Relaxed surfaces of MgZr2NbN3O3 (R3)

Miller indices refer to the conventional cell with roughly a = 5.4 Å, c = 14.6 Å. A slab's termination, or an adsorbate's site, needn't be the most stable one. Unless it was free, the lattice is the bulk crystal's, which may come from another functional.

A (0001) slab (3 Mg, 9 N, 3 Nb, 9 O and 6 Zr atoms), relaxed in r2SCAN with the first 10 atoms held:
30
Lattice="5.3875 0 0 -2.6938 4.6657 0 0 0 28.6335" pbc="T T F"
Mg 0 3.11 12.307
O 1.583 0.043 13.157
O 4.559 1.35 13.157
O 1.939 3.273 13.157
Zr 2.694 1.555 14.049
Zr 0 0 14.745
N 3.441 0.044 15.537
N 1.011 1.664 15.537
N 3.629 2.958 15.537
Nb 0 3.11 16.326
Mg 0 0 8.222
O 1.906 0.077 8.356
O 4.368 1.612 8.356
O 1.807 2.976 8.356
Zr 0 3.11 9.222
Zr 2.694 1.555 9.67
N 0.778 1.569 10.703
N -1.724 3.207 10.703
N 0.946 4.555 10.703
Nb 0 0 11.497
Mg 2.694 1.555 17.075
O -0.749 1.697 18.01
O 1.599 3.168 18.01
O -0.85 4.466 18.01
Zr 0 0 18.924
Zr 0 3.11 19.528
N 3.648 0.115 20.367
N 0.97 1.449 20.367
N 3.464 3.102 20.367
Nb 2.694 1.555 21.063

A (10-14) slab (8 Mg, 24 N, 8 Nb, 24 O and 16 Zr atoms), relaxed in r2SCAN with the first 36 atoms held:
80
Lattice="5.3875 0 0 0 15.7239 0 0 0 26.4325" pbc="T T F"
O 1.939 3.086 11.252
N 3.441 7.097 11.343
O 1.939 10.948 11.252
N 3.441 14.959 11.343
Zr 2.694 4.991 11.596
Zr 2.694 12.853 11.596
Nb 2.694 0.983 11.696
Nb 2.694 8.845 11.696
Mg 0 2.695 12.024
Zr 0 6.648 11.996
Mg 0 10.557 12.024
Zr 0 14.509 11.996
N 0.935 0.62 12.414
O 4.559 4.609 12.428
N 0.935 8.482 12.414
O 4.559 12.47 12.428
N 3.705 1.645 13.206
O 1.583 5.642 13.227
N 3.705 9.507 13.206
O 1.583 13.504 13.227
O 4.633 6.778 14.105
O 4.633 14.64 14.105
N 0.748 2.927 14.196
N 0.748 10.789 14.196
Zr 0 0.821 14.449
Zr 0 8.683 14.449
Nb 0 4.675 14.549
Nb 0 12.537 14.549
Zr 2.694 2.477 14.849
Zr 2.694 10.339 14.849
Mg 2.694 6.387 14.876
Mg 2.694 14.249 14.876
O 1.865 0.438 15.281
N 3.629 4.312 15.267
O 1.865 8.3 15.281
N 3.629 12.174 15.267
N 3.692 2.035 7.628
O 3.72 9.996 7.675
N 0.745 11.383 8.346
O 4.798 14.963 8.343
N 0.757 3.563 8.38
O 4.712 7.21 8.358
Zr 5.218 1.41 8.592
Zr 5.21 9.205 8.672
Nb 5.323 5.204 8.893
Nb 5.315 13.086 8.908
Zr 2.646 2.884 9.05
Zr 2.571 10.811 9.062
Mg 2.843 6.959 9.328
Mg 2.91 14.9 9.3
O 1.832 8.79 9.436
N 3.589 12.663 9.548
O 1.889 0.895 9.58
N 3.611 4.819 9.565
N 1.044 5.866 10.33
O 4.326 1.927 10.364
O 4.306 9.764 10.358
N 1.02 13.656 10.36
O 4.306 9.406 16.013
O 4.334 1.568 16.056
N 0.934 5.208 16.141
N 1.007 13.215 16.057
N 3.77 6.612 16.59
O 2.059 2.685 17.085
Mg 0.048 2.992 17.068
O 1.975 10.253 17.181
N 3.423 14.537 17.237
Nb 2.441 0.444 17.26
Zr 2.74 4.891 17.302
Zr 2.675 12.275 17.432
Nb 2.989 8.114 17.489
Mg 5.346 10.151 17.645
Zr 0.064 13.852 17.787
Zr 5.367 6.36 17.945
N 0.893 0.079 18.077
O 4.498 11.906 18.101
O 4.572 4.449 18.24
N 1.952 6.626 18.382
N 4.536 8.304 18.485
O 1.497 12.917 18.823

A (10-17) slab (6 Mg, 18 N, 6 Nb, 18 O and 12 Zr atoms), relaxed in r2SCAN with the first 24 atoms held:
60
Lattice="5.3875 0 0 -2.6938 11.9009 0 0 0 26.2153" pbc="T T F"
O -0.829 4.051 11.11
Mg 0 2.097 11.177
Nb 2.694 0.355 11.269
N 0.748 10.475 11.346
O 1.583 5.246 11.638
N 0.935 0.176 12.053
Zr 0 8.491 12.096
Zr 2.694 10.195 12.087
O -0.754 6.559 12.218
N 3.705 1.36 12.576
O 1.865 8.319 12.995
Mg 2.694 6.365 13.061
N 0.748 2.842 13.23
Nb 0 4.624 13.154
O -1.111 9.514 13.523
N 3.629 4.444 13.938
Zr 0 0.858 13.981
Zr 2.694 2.562 13.972
O 1.939 10.827 14.103
N 1.011 5.628 14.461
O 1.865 0.686 14.88
Mg 0 10.633 14.946
Nb 2.694 8.892 15.039
N 3.441 7.11 15.115
O 3.82 0.353 7.083
N 0.813 1.807 7.515
Nb 0.032 3.537 7.606
Zr 2.714 1.501 8.256
N 3.701 3.367 8.275
Zr 2.61 11.759 8.283
O 2.077 9.723 8.371
N 0.941 4.619 8.842
O -0.8 11.528 9.064
N 3.45 6.274 9.379
Nb 2.64 8.036 9.441
Mg 0.189 9.814 9.43
O 4.355 0.821 9.735
Zr 2.664 4.232 10.125
N 0.891 7.814 10.126
Zr -0.062 5.894 10.23
O 2.003 2.217 10.268
N -1.662 9 10.651
O 4.291 1.884 15.347
Zr 2.679 5.076 15.899
N 0.928 8.587 15.905
O 1.951 3.144 16.037
Zr -0.043 6.588 16.163
N -1.894 9.84 16.484
O -0.864 4.738 16.705
N 0.665 11.316 16.771
Nb 2.655 1.275 16.939
Mg -0.068 2.811 16.904
O 1.713 6.198 17.26
Zr -0.01 9.405 17.526
N 0.976 1.047 17.681
Mg 2.615 7.922 17.79
O -0.841 7.595 17.884
Zr 2.219 11.56 18.031
N 3.916 1.509 18.3
O 1.69 9.562 18.688

A (11-26) slab (6 Mg, 18 N, 6 Nb, 18 O and 12 Zr atoms), relaxed in r2SCAN with the first 20 atoms held:
60
Lattice="7.862 0 0 -3.6919 8.5701 0 0 0 24.7788" pbc="T T F"
N 5.269 0.529 11.087
Nb 5.631 2.426 11.178
N 2.601 6.367 11.212
Zr 1.777 2.459 11.273
N 3.883 3.248 11.262
O -2.297 7.431 11.661
O -0.127 1.863 11.849
Mg 3.652 8.347 11.766
Zr -0.258 8.356 11.792
O -1.263 4.359 11.898
N 1.577 4.018 12.88
N 2.601 1.286 13.005
Nb 1.939 5.916 12.972
Zr -1.915 5.949 13.066
N 0.191 6.738 13.056
O 5.565 2.35 13.455
Zr -0.258 3.276 13.586
Mg 3.652 3.267 13.56
O 4.043 5.352 13.642
O 2.907 7.849 13.692
N 1.078 2.449 7.291
N -0.45 4.906 7.412
N -2.131 8.365 7.699
O 5.662 0.347 7.793
Nb 1.173 4.216 7.83
Zr -0.312 1.035 8.047
Zr 5.648 4.005 8.047
Mg 2.791 1.572 8.053
O 3.641 3.457 8.119
O 2.33 5.894 8.413
N 5.32 5.517 9.35
Nb -2.181 7.566 9.317
N 6.445 2.712 9.374
Zr 1.836 7.657 9.375
N 3.901 8.317 9.638
O 1.265 3.97 9.868
Zr 3.414 4.92 9.984
O -0.141 7.043 9.967
O 2.413 0.933 10.056
Mg -0.489 5.039 10.207
N -2.071 7.484 14.677
Nb 1.916 0.775 14.789
N -1.099 4.79 14.809
Zr 6.002 0.776 14.938
N 0.225 1.741 14.867
Mg 0.034 6.818 15.174
O 1.868 5.881 15.326
O 4.012 0.311 15.482
O 2.916 2.985 15.541
Zr 3.923 6.759 15.492
N 3.155 8.299 16.472
Nb -1.69 4.297 16.572
N 5.779 2.426 16.679
Zr 2.194 4.446 16.825
N 4.458 5.201 16.811
O 1.904 0.914 16.93
Mg -0.014 1.398 16.995
Zr 3.705 1.861 17.069
O 0.191 4.472 17.332
O 2.884 3.203 18.22
